Relaxed structures: TiAl3

The amount of Nb in TiAl3 was varied, by putting it in place of one Ti atom (site 2 of 2) in cells of 32 and 16 atoms. In each cell the atoms and the lattice relaxed.

TiAl3 (I4/mmm), relaxed in optPBE-vdW (VASP):
{"group": "I4/mmm", "cell": {"a": 3.882, "c": 33.924}, "sites": [["Al", "4c", 0, 0.5, 0], ["Al", "4d", 0, 0.5, 0.25], ["Al", "4e", 0, 0, 0.1873], ["Al", "4e", 0, 0, 0.4377], ["Al", "8g", 0, 0.5, 0.1236], ["Ti", "4e", 0, 0, 0.0581], ["Ti", "4e", 0, 0, 0.3136]]}

Nb substituting for Ti (site 2 of 2) in TiAl3 (I4/mmm), 12.5% Nb, relaxed in r2SCAN (VASP):
32
Lattice="3.8492 3.8492 0 3.8491 -3.8491 0 1.9246 1.9246 -16.8311" pbc="T T T"
Al 5.774 0 -16.829
Al 3.849 1.925 -16.829
Al 7.698 1.924 -16.829
Al 5.773 3.849 -16.829
Ti 1.925 1.925 -14.865
Ti 5.774 1.925 -14.864
Al 3.849 0 -14.736
Al 3.849 3.849 -14.737
Al 5.774 0 -12.673
Al 3.849 1.925 -12.673
Al 7.699 1.925 -12.673
Al 5.774 3.849 -12.673
Ti 3.849 0 -10.556
Ti 3.849 3.849 -10.557
Al 1.925 1.925 -10.533
Al 5.774 1.925 -10.549
Al 5.774 0.006 -8.422
Al 3.855 1.925 -8.422
Al 7.693 1.925 -8.422
Al 5.774 3.843 -8.422
Al 3.849 0 -6.306
Nb 1.925 1.925 -6.274
Ti 5.774 1.925 -6.276
Al 3.849 3.849 -6.306
Al 3.845 -1.925 -4.152
Al 1.925 -0.004 -4.152
Al 5.774 0.004 -4.152
Al 3.853 1.925 -4.152
Al 1.925 1.925 -2.087
Al 5.774 1.925 -2.076
Ti 3.849 0 -1.967
Ti 3.849 3.849 -1.966

Nb substituting for Ti (site 2 of 2) in TiAl3 (I4/mmm), 12.5% Nb, relaxed in PBEsol (VASP):
32
Lattice="3.8434 3.8434 0 3.8435 -3.8435 0 1.9217 1.9217 -16.82" pbc="T T T"
Ti 1.922 1.922 -14.857
Ti 5.765 1.922 -14.857
Al 3.843 0 -14.728
Al 3.843 3.843 -14.729
Al 5.765 0 -12.663
Al 3.843 1.922 -12.663
Al 7.687 1.922 -12.663
Al 5.765 3.844 -12.663
Ti 3.843 3.843 -10.55
Ti 3.843 0 -10.549
Al 1.922 1.922 -10.525
Al 5.765 1.922 -10.542
Al 5.765 0.006 -8.417
Al 3.849 1.922 -8.417
Al 7.681 1.922 -8.417
Al 5.765 3.838 -8.417
Al 3.843 0 -6.302
Nb 1.922 1.922 -6.27
Ti 5.765 1.922 -6.272
Al 3.843 3.843 -6.302
Al 3.839 -1.922 -4.151
Al 1.922 -0.004 -4.151
Al 5.765 0.004 -4.151
Al 3.848 1.922 -4.151
Al 1.922 1.922 -2.085
Al 5.765 1.922 -2.073
Ti 3.843 0 -1.963
Ti 3.843 3.843 -1.962
Al 3.844 -1.922 0.002
Al 1.922 0 0.002
Al 5.765 -0.001 0.002
Al 3.843 1.922 0.002

Nb substituting for Ti (site 2 of 2) in TiAl3 (I4/mmm), 12.5% Nb, relaxed in optPBE-vdW (VASP):
32
Lattice="3.879 3.879 0 3.879 -3.879 0 1.9395 1.9395 -17.0057" pbc="T T T"
Al 5.819 0 -17.004
Al 3.879 1.94 -17.004
Al 7.758 1.939 -17.004
Al 5.818 3.879 -17.004
Ti 1.939 1.939 -15.023
Ti 5.818 1.939 -15.022
Al 3.879 0 -14.894
Al 3.879 3.879 -14.894
Al 5.818 -0.001 -12.805
Al 3.878 1.939 -12.805
Al 7.759 1.94 -12.805
Al 5.819 3.88 -12.805
Ti 3.879 0 -10.666
Al 5.818 1.939 -10.663
Ti 3.879 3.879 -10.667
Al 1.939 1.939 -10.64
Al 5.818 0.007 -8.51
Al 3.886 1.939 -8.51
Al 7.751 1.939 -8.51
Al 5.818 3.872 -8.51
Al 3.879 0 -6.372
Al 3.879 3.879 -6.372
Nb 1.939 1.939 -6.338
Ti 5.818 1.939 -6.341
Al 3.874 -1.94 -4.194
Al 1.939 -0.005 -4.194
Al 5.818 0.005 -4.194
Al 3.884 1.939 -4.194
Al 1.939 1.939 -2.105
Al 5.818 1.939 -2.089
Ti 3.879 0 -1.983
Ti 3.879 3.879 -1.983

Nb substituting for Ti (site 2 of 2) in TiAl3 (I4/mmm), 25% Nb, relaxed in r2SCAN (VASP):
16
Lattice="0 -3.8487 0 -3.8487 0 0 1.9244 -1.9244 -16.8419" pbc="T T T"
Al -1.924 -3.849 -16.835
Al 0 -1.924 -16.835
Ti -1.924 -1.924 -14.868
Al 0 -3.849 -14.741
Al -1.924 -3.849 -12.68
Al 0 -1.924 -12.68
Ti 0 -3.849 -10.565
Al -1.924 -1.924 -10.569
Al -1.924 -3.849 -8.441
Al 0 -1.924 -8.441
Al 0 -3.849 -6.319
Nb -1.924 -1.924 -6.279
Al -1.924 -3.849 -4.145
Al 0 -1.924 -4.145
Al -1.924 -1.924 -2.065
Ti 0 -3.849 -1.969

Nb substituting for Ti (site 2 of 2) in TiAl3 (I4/mmm), 25% Nb, relaxed in PBEsol (VASP):
16
Lattice="0 -3.8428 0 -3.8428 0 0 1.9214 -1.9214 -16.832" pbc="T T T"
Al -1.921 -3.843 -16.825
Al 0 -1.921 -16.825
Ti -1.921 -1.921 -14.862
Al 0 -3.843 -14.735
Al -1.921 -3.843 -12.672
Al 0 -1.921 -12.672
Ti 0 -3.843 -10.56
Al -1.921 -1.921 -10.563
Al -1.921 -3.843 -8.437
Al 0 -1.921 -8.437
Al 0 -3.843 -6.313
Nb -1.921 -1.921 -6.275
Al -1.921 -3.843 -4.142
Al 0 -1.921 -4.142
Al -1.921 -1.921 -2.062
Ti 0 -3.843 -1.966

Nb substituting for Ti (site 2 of 2) in TiAl3 (I4/mmm), 25% Nb, relaxed in optPBE-vdW (VASP):
16
Lattice="0 -3.8782 0 -3.8782 0 0 1.9391 -1.9391 -17.0167" pbc="T T T"
Al -1.939 -3.878 -17.01
Al 0 -1.939 -17.01
Ti -1.939 -1.939 -15.027
Al 0 -3.878 -14.899
Al -1.939 -3.878 -12.812
Al 0 -1.939 -12.812
Ti 0 -3.878 -10.675
Al -1.939 -1.939 -10.681
Al -1.939 -3.878 -8.531
Al 0 -1.939 -8.531
Al 0 -3.878 -6.385
Nb -1.939 -1.939 -6.343
Al -1.939 -3.878 -4.185
Al 0 -1.939 -4.185
Al -1.939 -1.939 -2.079
Ti 0 -3.878 -1.987
